Relaxed structures from a DFT study of these cases:
- tetrakis(dimethylamido)hafnium adsorbed on a full inhibitor layer of methanethiol (bound by MeSH → CH3S* + ½ H2; 6.1 per nm²) on bare Cu(111)
- the reaction Hf(NMe2)4 → C8H23HfN4* + H* (by C-H scission; Hf(NMe2)4 = tetrakis(dimethylamido)hafnium) at a full inhibitor layer of methanethiol (bound by MeSH → CH3S* + ½ H2; 6.1 per nm²) on bare Cu(111)
- the reaction [CH3S]* + Hf(NMe2)4 → NMe2* + [CH3S]Hf(NMe2)3 (Hf(NMe2)4 = tetrakis(dimethylamido)hafnium) at a full inhibitor layer of methanethiol (bound by MeSH → CH3S* + ½ H2; 6.1 per nm²) on bare Cu(111)
- the reaction Hf(NMe2)4 → Hf(NMe2)3* + NMe2* (Hf(NMe2)4 = tetrakis(dimethylamido)hafnium) at a full inhibitor layer of methanethiol (bound by MeSH → CH3S* + ½ H2; 6.1 per nm²) on bare Cu(111)
- tetrakis(dimethylamido)hafnium adsorbed on a full inhibitor layer of methanethiol (bound by MeSH → CH3S* + ½ H2; 6.1 per nm²), less one molecule per cell, on bare Cu(111)
- the reaction Hf(NMe2)4 → Hf(NMe2)3* + NMe2* (Hf(NMe2)4 = tetrakis(dimethylamido)hafnium) at a full inhibitor layer of methanethiol (bound by MeSH → CH3S* + ½ H2; 6.1 per nm²), less one molecule per cell, on bare Cu(111)
- the reaction [CH3S]* + Hf(NMe2)4 → NMe2* + [CH3S]Hf(NMe2)3 (Hf(NMe2)4 = tetrakis(dimethylamido)hafnium) at a full inhibitor layer of methanethiol (bound by MeSH → CH3S* + ½ H2; 6.1 per nm²), less one molecule per cell, on bare Cu(111)
- the reaction Hf(NMe2)4 → C8H23HfN4* + H* (by C-H scission; Hf(NMe2)4 = tetrakis(dimethylamido)hafnium) at a full inhibitor layer of methanethiol (bound by MeSH → CH3S* + ½ H2; 6.1 per nm²), less one molecule per cell, on bare Cu(111)

They can include metastable forms and reference structures, such as a clean host or a free molecule. Learned potentials proposed many of the starting structures, and made any amorphous part.

A slab (C16Cu108H48HfN4S8), relaxed in r2SCAN+rVV10 with the first 54 atoms held:
185
Lattice="13.0813 0 0 -6.5407 11.3288 0 0 0 30" pbc="T T F"
Cu 2.907 0 6
Cu 7.267 0 6
Cu 11.628 0 6
Cu 0.727 1.259 6
Cu 5.087 1.259 6
Cu 9.448 1.259 6
Cu -1.454 2.518 6
Cu 2.907 2.518 6
Cu 7.267 2.518 6
Cu 0.727 3.776 6
Cu 5.087 3.776 6
Cu 9.448 3.776 6
Cu -1.454 5.035 6
Cu 2.907 5.035 6
Cu 7.267 5.035 6
Cu -3.634 6.294 6
Cu 0.727 6.294 6
Cu 5.087 6.294 6
Cu -1.454 7.553 6
Cu 2.907 7.553 6
Cu 7.267 7.553 6
Cu -3.634 8.811 6
Cu 0.727 8.811 6
Cu 5.087 8.811 6
Cu -5.814 10.07 6
Cu -1.453 10.07 6
Cu 2.907 10.07 6
Cu 1.454 0 8.056
Cu 5.814 0 8.056
Cu 10.174 0 8.056
Cu -0.727 1.259 8.056
Cu 3.634 1.259 8.056
Cu 7.994 1.259 8.056
Cu 1.454 2.518 8.056
Cu 5.814 2.518 8.056
Cu 10.174 2.518 8.056
Cu -0.727 3.776 8.056
Cu 3.634 3.776 8.056
Cu 7.994 3.776 8.056
Cu -2.907 5.035 8.056
Cu 1.454 5.035 8.056
Cu 5.814 5.035 8.056
Cu -0.727 6.294 8.056
Cu 3.634 6.294 8.056
Cu 7.994 6.294 8.056
Cu -2.907 7.553 8.056
Cu 1.454 7.553 8.056
Cu 5.814 7.553 8.056
Cu -5.087 8.811 8.056
Cu -0.727 8.811 8.056
Cu 3.634 8.811 8.056
Cu -2.907 10.07 8.056
Cu 1.454 10.07 8.056
Cu 5.814 10.07 8.056
Cu 2.191 1.235 10.111
Cu 6.532 1.239 10.113
Cu 10.91 1.275 10.128
Cu -0.018 2.524 10.075
Cu 4.367 2.496 10.089
Cu 8.722 2.502 10.087
Cu 2.161 3.739 10.109
Cu 6.531 3.752 10.099
Cu 4.36 5.028 10.08
Cu 8.715 5.014 10.093
Cu -2.177 6.288 10.08
Cu 2.136 6.274 10.108
Cu 6.546 6.275 10.09
Cu 4.356 7.529 10.079
Cu 8.705 7.569 10.116
Cu -2.182 8.786 10.148
Cu 2.175 8.819 10.088
Cu 6.527 8.793 10.1
Cu -0.009 10.043 10.082
Cu -4.353 10.065 10.087
Cu 4.36 10.061 10.088
Cu -2.193 11.299 10.126
Cu 2.177 11.314 10.103
Cu 6.513 11.322 10.085
Cu 10.89 3.781 10.163
Cu -0.009 5.035 10.19
Cu -0.009 7.508 10.167
Cu 0.711 1.24 12.045
Cu 2.915 5.021 12.05
Cu 9.42 6.301 12.05
Cu 9.463 1.242 12.105
Cu 2.895 2.486 12.15
Cu 7.241 2.482 12.137
Cu 5.096 3.804 12.104
Cu 7.272 5.003 12.116
Cu 5.053 6.284 12.141
Cu 2.908 7.526 12.055
Cu 0.775 8.724 12.108
Cu 5.076 8.768 12.12
Cu 7.236 10.078 12.066
Cu 0.78 11.309 12.126
Cu 11.635 0.047 12.175
Cu 5.088 1.184 12.151
Cu -1.46 2.532 12.221
Cu 0.745 3.731 12.159
Cu 9.424 3.807 12.196
Cu -1.509 5.058 12.199
Cu -1.452 7.541 12.211
Cu 7.26 7.594 12.175
Cu -3.666 8.798 12.186
Cu -1.446 10.039 12.155
Cu 2.927 10.029 12.162
Cu -3.698 11.32 12.222
Cu 0.79 6.224 12.487
S 4.378 2.455 13.881
S 6.429 6.408 13.921
S 0.002 10.195 13.889
S 8.529 2.689 13.968
H 3.318 5.519 13.958
S 4.371 10.187 13.962
S -0.245 3.116 14.122
S -1.733 6.31 14.137
S -3.633 10.007 14.101
H 2.261 4.114 14.329
H 1.249 1.214 14.426
H 2.572 7.696 14.379
C 2.506 5.131 14.627
N 1.328 5.979 14.585
H -3.921 7.242 14.57
H 7.027 9.93 14.604
H 9.207 5.482 14.866
H -0.411 0.858 14.966
C 0.378 1.609 14.956
H 6.619 3.77 15.03
C -3.344 6.422 14.991
C 1.756 7.311 15.024
H 0.936 8.023 14.972
H 9.296 0.3 15.066
H 6.175 0.933 15.06
C -5.124 9.795 15.154
H 5.108 7.94 15.264
C 3.268 10.707 15.34
C 7.559 3.355 15.388
C -0.306 11.222 15.37
H 3.383 0.992 15.519
C 3.713 2.032 15.542
C 5.585 6.977 15.451
H 2.548 9.91 15.522
H 10.96 2.352 15.551
H 2.979 5.089 15.615
H 7.983 8.788 15.57
H 4.842 6.231 15.73
H 2.886 2.699 15.781
H -1.148 8.243 15.764
H -1.245 10.896 15.816
H 8.149 4.117 15.894
H 0.662 1.876 15.973
H -3.137 6.602 16.047
H -5.07 10.523 15.964
H 7.379 2.526 16.072
Hf -0.247 5.156 16.127
H 2.151 7.308 16.053
H 0.52 11.07 16.064
H 6.337 7.067 16.235
H 3.894 10.865 16.219
H 4.517 2.158 16.267
C 10.779 2.648 16.581
H 9.699 2.564 16.762
N -1.832 3.991 16.849
C -0.927 8.193 16.83
H -0.146 8.94 17.048
H 11.251 1.903 17.249
N -0.499 6.872 17.241
N 1.127 4.304 17.433
H -1.828 8.514 17.38
H 2.44 5.957 17.486
H 3.236 4.388 17.715
H 0.001 2.594 17.92
C 2.32 4.965 17.923
H 1.758 2.386 18.088
H 9.551 4.327 18.067
C -2.432 4.416 18.109
C 0.922 3.097 18.208
H -2.19 5.45 18.342
C -0.201 6.916 18.664
H 0.634 7.603 18.876
H -2.1 3.787 18.953
H 2.274 5.096 19.015
H 0.061 5.93 19.046
H -1.066 7.283 19.239
H 0.859 3.321 19.286

A slab (C16Cu108H48HfN4S8), relaxed in r2SCAN+rVV10 with the first 54 atoms held:
185
Lattice="13.0813 0 0 -6.5407 11.3288 0 0 0 30" pbc="T T F"
Cu 2.907 0 6
Cu 7.267 0 6
Cu 11.628 0 6
Cu 0.727 1.259 6
Cu 5.087 1.259 6
Cu 9.448 1.259 6
Cu -1.454 2.518 6
Cu 2.907 2.518 6
Cu 7.267 2.518 6
Cu 0.727 3.776 6
Cu 5.087 3.776 6
Cu 9.448 3.776 6
Cu -1.454 5.035 6
Cu 2.907 5.035 6
Cu 7.267 5.035 6
Cu -3.634 6.294 6
Cu 0.727 6.294 6
Cu 5.087 6.294 6
Cu -1.454 7.553 6
Cu 2.907 7.553 6
Cu 7.267 7.553 6
Cu -3.634 8.811 6
Cu 0.727 8.811 6
Cu 5.087 8.811 6
Cu -5.814 10.07 6
Cu -1.453 10.07 6
Cu 2.907 10.07 6
Cu 1.454 0 8.056
Cu 5.814 0 8.056
Cu 10.174 0 8.056
Cu -0.727 1.259 8.056
Cu 3.634 1.259 8.056
Cu 7.994 1.259 8.056
Cu 1.454 2.518 8.056
Cu 5.814 2.518 8.056
Cu 10.174 2.518 8.056
Cu -0.727 3.776 8.056
Cu 3.634 3.776 8.056
Cu 7.994 3.776 8.056
Cu -2.907 5.035 8.056
Cu 1.454 5.035 8.056
Cu 5.814 5.035 8.056
Cu -0.727 6.294 8.056
Cu 3.634 6.294 8.056
Cu 7.994 6.294 8.056
Cu -2.907 7.553 8.056
Cu 1.454 7.553 8.056
Cu 5.814 7.553 8.056
Cu -5.087 8.811 8.056
Cu -0.727 8.811 8.056
Cu 3.634 8.811 8.056
Cu -2.907 10.07 8.056
Cu 1.454 10.07 8.056
Cu 5.814 10.07 8.056
Cu 2.192 1.238 10.11
Cu 6.533 1.24 10.114
Cu 10.911 1.277 10.126
Cu -0.017 2.527 10.074
Cu 4.368 2.498 10.088
Cu 8.722 2.503 10.086
Cu 2.161 3.74 10.109
Cu 6.532 3.754 10.1
Cu 4.359 5.03 10.079
Cu 8.716 5.016 10.092
Cu -2.177 6.289 10.079
Cu 2.136 6.275 10.107
Cu 6.545 6.277 10.091
Cu 4.355 7.533 10.076
Cu 8.705 7.571 10.116
Cu -2.182 8.787 10.147
Cu 2.176 8.82 10.086
Cu 6.527 8.795 10.099
Cu -0.009 10.044 10.08
Cu -4.352 10.067 10.086
Cu 4.36 10.063 10.087
Cu -2.193 11.301 10.123
Cu 2.176 11.314 10.102
Cu 6.514 11.324 10.084
Cu 10.892 3.784 10.162
Cu -0.008 5.037 10.189
Cu -0.009 7.51 10.166
Cu 0.713 1.243 12.043
Cu 2.912 5.021 12.05
Cu 9.42 6.303 12.05
Cu 5.09 1.186 12.149
Cu 9.462 1.239 12.101
Cu 7.244 2.483 12.139
Cu 5.099 3.808 12.102
Cu 7.272 5.011 12.116
Cu 5.044 6.286 12.137
Cu 2.905 7.527 12.052
Cu 0.777 8.725 12.106
Cu 5.076 8.77 12.121
Cu 7.238 10.081 12.066
Cu 0.779 11.305 12.129
Cu 11.636 0.048 12.172
Cu -1.458 2.532 12.219
Cu 2.898 2.489 12.152
Cu 0.746 3.734 12.159
Cu 9.424 3.806 12.191
Cu -1.508 5.059 12.197
Cu -1.454 7.542 12.209
Cu 7.262 7.597 12.174
Cu -3.666 8.801 12.188
Cu -1.449 10.042 12.15
Cu 2.93 10.029 12.162
Cu -3.696 11.324 12.22
Cu 0.788 6.227 12.492
S 4.39 2.458 13.878
S 6.401 6.437 13.918
S -0.006 10.18 13.888
S 8.547 2.68 13.964
H 3.314 5.524 13.962
S 4.375 10.192 13.962
S -0.246 3.126 14.12
S -1.741 6.313 14.135
S -3.635 10.017 14.103
H 2.262 4.119 14.342
H 1.25 1.227 14.413
H 2.563 7.704 14.381
C 2.505 5.138 14.635
N 1.326 5.984 14.595
H -3.863 7.334 14.647
H 7.024 9.948 14.603
H 9.128 5.555 14.744
H -0.402 0.874 14.978
H 6.206 0.935 15.041
C 0.388 1.623 14.953
H 6.69 3.858 15.017
C -3.357 6.431 14.982
C 1.754 7.316 15.033
H 0.932 8.025 14.989
H 9.287 0.29 15.064
C -5.127 9.819 15.156
H 5.163 8.01 15.288
C 3.259 10.697 15.336
C 7.597 3.38 15.38
C -0.299 11.226 15.359
H 3.384 1.004 15.517
C 3.728 2.039 15.541
H 10.953 2.351 15.541
C 5.609 7.031 15.466
H 2.541 9.896 15.506
H 2.982 5.101 15.623
H 7.977 8.817 15.584
H 2.911 2.716 15.786
H 4.846 6.313 15.761
H -1.174 8.246 15.762
H -1.245 10.922 15.803
H 8.231 4.094 15.904
H 0.686 1.894 15.965
H 7.357 2.552 16.047
H -5.074 10.556 15.958
Hf -0.254 5.163 16.129
H -3.157 6.474 16.054
H 2.159 7.312 16.057
H 0.521 11.062 16.058
H 6.379 7.092 16.233
H 3.877 10.851 16.221
H 4.537 2.153 16.262
C 10.79 2.635 16.577
H 9.714 2.538 16.778
N -1.827 3.978 16.85
C -0.958 8.196 16.83
H -0.187 8.951 17.053
H 11.282 1.887 17.228
N -0.518 6.879 17.241
N 1.121 4.321 17.441
H -1.866 8.505 17.375
H 2.428 5.979 17.498
H 3.23 4.411 17.724
H 0.003 2.604 17.92
C 2.312 4.985 17.932
H 1.761 2.404 18.089
H 9.569 4.303 18.09
C -2.414 4.387 18.121
C 0.921 3.11 18.211
H -2.167 5.417 18.368
C -0.222 6.927 18.664
H 0.6 7.629 18.876
H -2.076 3.745 18.953
H 2.265 5.112 19.025
H 0.057 5.947 19.046
H -1.094 7.279 19.238
H 0.857 3.33 19.29

A slab (C16Cu108H48HfN4S8), relaxed in r2SCAN+rVV10 with the first 54 atoms held:
185
Lattice="13.0813 0 0 -6.5407 11.3288 0 0 0 30" pbc="T T F"
Cu 2.907 0 6
Cu 7.267 0 6
Cu 11.628 0 6
Cu 0.727 1.259 6
Cu 5.087 1.259 6
Cu 9.448 1.259 6
Cu -1.454 2.518 6
Cu 2.907 2.518 6
Cu 7.267 2.518 6
Cu 0.727 3.776 6
Cu 5.087 3.776 6
Cu 9.448 3.776 6
Cu -1.454 5.035 6
Cu 2.907 5.035 6
Cu 7.267 5.035 6
Cu -3.634 6.294 6
Cu 0.727 6.294 6
Cu 5.087 6.294 6
Cu -1.454 7.553 6
Cu 2.907 7.553 6
Cu 7.267 7.553 6
Cu -3.634 8.811 6
Cu 0.727 8.811 6
Cu 5.087 8.811 6
Cu -5.814 10.07 6
Cu -1.453 10.07 6
Cu 2.907 10.07 6
Cu 1.454 0 8.056
Cu 5.814 0 8.056
Cu 10.174 0 8.056
Cu -0.727 1.259 8.056
Cu 3.634 1.259 8.056
Cu 7.994 1.259 8.056
Cu 1.454 2.518 8.056
Cu 5.814 2.518 8.056
Cu 10.174 2.518 8.056
Cu -0.727 3.776 8.056
Cu 3.634 3.776 8.056
Cu 7.994 3.776 8.056
Cu -2.907 5.035 8.056
Cu 1.454 5.035 8.056
Cu 5.814 5.035 8.056
Cu -0.727 6.294 8.056
Cu 3.634 6.294 8.056
Cu 7.994 6.294 8.056
Cu -2.907 7.553 8.056
Cu 1.454 7.553 8.056
Cu 5.814 7.553 8.056
Cu -5.087 8.811 8.056
Cu -0.727 8.811 8.056
Cu 3.634 8.811 8.056
Cu -2.907 10.07 8.056
Cu 1.454 10.07 8.056
Cu 5.814 10.07 8.056
Cu 4.347 0.001 10.119
Cu 6.518 1.233 10.135
Cu 2.176 1.26 10.118
Cu 10.892 1.25 10.146
Cu -0.005 2.505 10.092
Cu 4.35 2.505 10.087
Cu 8.723 2.495 10.086
Cu 2.176 3.776 10.15
Cu 6.54 3.774 10.11
Cu -0.018 5.013 10.104
Cu 4.348 5.02 10.073
Cu 8.701 5.007 10.109
Cu -2.17 6.273 10.088
Cu 2.168 6.288 10.052
Cu 6.528 6.286 10.095
Cu 8.702 7.54 10.096
Cu -0.016 7.569 10.112
Cu 4.357 7.552 10.07
Cu -2.196 8.78 10.123
Cu 2.167 8.81 10.143
Cu 6.553 8.8 10.111
Cu -4.352 10.07 10.082
Cu 0 10.063 10.083
Cu 4.348 10.067 10.089
Cu 2.169 11.323 10.141
Cu 6.522 11.308 10.119
Cu 10.892 3.769 10.155
Cu 0.748 6.307 12.049
Cu 0.744 1.203 12.108
Cu 7.242 2.511 12.095
Cu 5.08 3.789 12.087
Cu 5.056 6.283 12.114
Cu 9.444 6.267 12.057
Cu 2.905 7.539 12.13
Cu -3.652 8.73 12.142
Cu 5.129 8.763 12.077
Cu -5.774 10.036 12.141
Cu -1.47 10.05 12.072
Cu 2.902 0.024 12.167
Cu 7.214 0.011 12.19
Cu 5.065 1.237 12.213
Cu 9.402 1.249 12.195
Cu 11.629 2.509 12.169
Cu 2.909 2.555 12.19
Cu 0.744 3.826 12.169
Cu 9.396 3.804 12.172
Cu -1.477 5.032 12.21
Cu 7.211 5.004 12.193
Cu 2.901 5.07 12.18
Cu 7.244 7.525 12.187
Cu -1.48 7.56 12.194
Cu 0.705 8.787 12.211
Cu 2.908 10.056 12.17
Cu 5.103 11.311 12.198
H 3.611 6.31 13.093
S 0.022 2.525 13.905
S 4.333 10.038 13.946
S 9.316 2.572 14.048
S -4.172 10.004 13.954
S 4.261 2.366 14.061
S -1.23 6.327 14.077
S 7.165 6.267 14.078
S 0.718 10.105 14.083
H 1.271 5.354 14.459
H -1.553 10.785 14.667
H 7.113 3.328 14.771
H 5.074 5.352 14.928
H 5.023 7.139 14.879
H 2.201 1.444 15.005
H 7.31 1.565 14.979
H -3.294 7.19 15.035
C 7.796 2.536 15.078
C 2.103 5.163 15.134
H 9.857 5.411 15.123
C 5.641 6.268 15.108
H 2.672 7.985 15.069
H -1.241 9.086 15.089
H 6.95 9.157 15.1
C -0.822 10.093 15.079
H -6.104 10.942 15.086
H 2.523 4.163 15.17
C -2.654 6.332 15.238
C -5.505 10.041 15.219
H 10.187 0.604 15.278
H 1.015 7.39 15.263
C 3.199 1.646 15.389
H -0.786 4.118 15.523
C 3.926 10.904 15.51
C -0.572 3.049 15.562
C 2 7.428 15.735
H 3.65 0.724 15.754
H 11.604 2.495 15.805
N 2.536 6.083 15.942
H 3.086 10.39 15.977
H 8.11 2.699 16.111
H 5.984 6.325 16.144
H -0.555 10.403 16.092
H 3.155 2.38 16.196
H -2.247 6.4 16.249
H -5.02 10.041 16.196
H 4.807 10.878 16.153
H 0.221 2.836 16.281
H 1.921 7.96 16.688
H 5.385 2.518 16.861
H 5.958 4.176 16.927
H 5.673 8.667 17.145
C 5.498 3.384 17.525
H 3.954 8.536 17.523
Hf 3.674 5.725 17.776
C 4.96 8.37 17.928
H 1.06 4.647 17.985
N 4.22 3.812 18.081
H 7.238 6.963 18.061
H 6.205 3.115 18.323
N 5.141 6.986 18.326
H 3.468 1.857 18.371
H 0.109 6.033 18.521
C 0.936 5.366 18.802
C 6.476 6.728 18.82
H 5.083 9.056 18.778
C 3.634 2.79 18.925
N 2.163 6.109 19.036
H 6.586 5.678 19.098
H 2.676 3.125 19.326
H 0.628 4.804 19.694
H 6.697 7.338 19.706
H 4.292 2.554 19.773
H 1.228 7.788 19.905
C 2.032 7.067 20.11
H 2.964 7.616 20.241
H 1.789 6.573 21.061

A slab (C16Cu108H48HfN4S8), relaxed in r2SCAN+rVV10 with the first 54 atoms held:
185
Lattice="13.0813 0 0 -6.5407 11.3288 0 0 0 30" pbc="T T F"
Cu 2.907 0 6
Cu 7.267 0 6
Cu 11.628 0 6
Cu 0.727 1.259 6
Cu 5.087 1.259 6
Cu 9.448 1.259 6
Cu -1.454 2.518 6
Cu 2.907 2.518 6
Cu 7.267 2.518 6
Cu 0.727 3.776 6
Cu 5.087 3.776 6
Cu 9.448 3.776 6
Cu -1.454 5.035 6
Cu 2.907 5.035 6
Cu 7.267 5.035 6
Cu -3.634 6.294 6
Cu 0.727 6.294 6
Cu 5.087 6.294 6
Cu -1.454 7.553 6
Cu 2.907 7.553 6
Cu 7.267 7.553 6
Cu -3.634 8.811 6
Cu 0.727 8.811 6
Cu 5.087 8.811 6
Cu -5.814 10.07 6
Cu -1.453 10.07 6
Cu 2.907 10.07 6
Cu 1.454 0 8.056
Cu 5.814 0 8.056
Cu 10.174 0 8.056
Cu -0.727 1.259 8.056
Cu 3.634 1.259 8.056
Cu 7.994 1.259 8.056
Cu 1.454 2.518 8.056
Cu 5.814 2.518 8.056
Cu 10.174 2.518 8.056
Cu -0.727 3.776 8.056
Cu 3.634 3.776 8.056
Cu 7.994 3.776 8.056
Cu -2.907 5.035 8.056
Cu 1.454 5.035 8.056
Cu 5.814 5.035 8.056
Cu -0.727 6.294 8.056
Cu 3.634 6.294 8.056
Cu 7.994 6.294 8.056
Cu -2.907 7.553 8.056
Cu 1.454 7.553 8.056
Cu 5.814 7.553 8.056
Cu -5.087 8.811 8.056
Cu -0.727 8.811 8.056
Cu 3.634 8.811 8.056
Cu -2.907 10.07 8.056
Cu 1.454 10.07 8.056
Cu 5.814 10.07 8.056
Cu 2.171 6.288 10.048
Cu 6.52 1.225 10.137
Cu 2.168 1.264 10.114
Cu 10.882 1.264 10.122
Cu -0.005 2.506 10.092
Cu 4.35 2.502 10.086
Cu 8.718 2.499 10.083
Cu 2.183 3.777 10.138
Cu 6.537 3.767 10.099
Cu -0.019 5.019 10.094
Cu 4.358 5.027 10.074
Cu 8.703 5.005 10.111
Cu -2.172 6.275 10.086
Cu 6.531 6.29 10.097
Cu 8.701 7.546 10.105
Cu -0.017 7.57 10.11
Cu 4.368 7.559 10.101
Cu -2.199 8.776 10.13
Cu 2.168 8.803 10.148
Cu 6.535 8.803 10.134
Cu -4.355 10.062 10.086
Cu 0.004 10.059 10.085
Cu 4.343 10.057 10.078
Cu -2.184 11.325 10.106
Cu 6.539 11.304 10.097
Cu 10.892 3.769 10.155
Cu 2.175 11.315 10.157
Cu 0.747 6.311 12.046
Cu 2.924 0.021 12.112
Cu 0.733 1.189 12.123
Cu 7.245 2.498 12.091
Cu 0.749 3.847 12.138
Cu 5.078 3.779 12.081
Cu 5.075 6.293 12.145
Cu 9.441 6.267 12.059
Cu 2.899 7.524 12.135
Cu -1.464 10.05 12.077
Cu 5.079 11.316 12.075
Cu 7.225 0 12.204
Cu 5.068 1.235 12.22
Cu 9.412 1.239 12.196
Cu -1.441 2.496 12.176
Cu 2.899 2.545 12.188
Cu 9.4 3.789 12.181
Cu -1.484 5.023 12.199
Cu 7.214 4.98 12.161
Cu 2.915 5.069 12.156
Cu 7.244 7.533 12.183
Cu -1.475 7.553 12.194
Cu -3.638 8.748 12.176
Cu 0.709 8.784 12.216
Cu 5.129 8.834 12.171
Cu -5.801 10.064 12.16
Cu 2.932 10.065 12.196
H 3.606 6.287 13.103
S 0.09 2.574 13.884
S 7.061 6.202 14.038
S -4.41 9.918 13.96
S 4.235 2.357 14.065
S 9.327 2.541 14.059
S -1.284 6.297 14.074
S 4.113 9.485 14.083
S 0.625 10.083 14.097
H 1.239 5.373 14.453
H -1.701 10.704 14.56
H 5.673 11.265 14.722
H 7.133 3.327 14.776
H -3.436 7.092 14.873
H 10.516 0.372 15.041
H 2.244 1.255 14.966
H 7.298 1.558 14.964
H 2.587 4.222 15.048
H 5.047 5.215 14.98
H 4.948 7.006 14.974
C -0.955 10.064 15.028
C 7.8 2.519 15.077
C 2.075 5.178 15.123
H 9.837 5.345 15.15
C 5.596 6.145 15.15
H 6.729 8.939 15.059
H -1.335 9.042 15.071
C 4.713 10.9 15.088
C -2.744 6.313 15.187
C 3.191 1.593 15.382
H 2.36 8.041 15.413
C 7.688 9.326 15.4
C -0.565 2.987 15.546
H -0.842 4.043 15.545
H 0.77 7.263 15.508
H 11.641 2.371 15.749
H 3.724 0.75 15.821
H -4.831 8.541 15.905
N 2.414 6.037 16.032
C 1.747 7.341 15.992
H -0.739 10.43 16.034
H 3.024 2.357 16.144
H 8.112 2.661 16.114
H -5.537 10.176 16.069
H 4.821 10.548 16.116
H 5.997 6.188 16.165
H -2.385 6.516 16.198
H 0.226 2.792 16.272
H 5.355 2.431 16.878
H 5.919 4.093 16.969
H 1.624 7.73 17.006
H 5.655 8.542 17.182
H 3.919 8.425 17.445
C 5.455 3.291 17.551
Hf 3.594 5.62 17.829
C 4.893 8.268 17.925
H 1.02 4.494 18.031
N 4.169 3.708 18.095
H 7.156 6.86 18.177
H 3.426 1.745 18.349
H 6.154 3.017 18.355
N 5.051 6.893 18.365
H 0.05 5.864 18.574
H 4.964 8.974 18.764
C 3.58 2.671 18.919
C 0.88 5.2 18.858
C 6.366 6.643 18.913
N 2.097 5.948 19.119
H 6.463 5.599 19.217
H 2.617 2.993 19.317
H 0.563 4.618 19.734
H 4.232 2.427 19.77
H 6.559 7.272 19.792
H 1.144 7.612 20.002
C 1.945 6.887 20.208
H 2.873 7.436 20.365
H 1.686 6.375 21.145
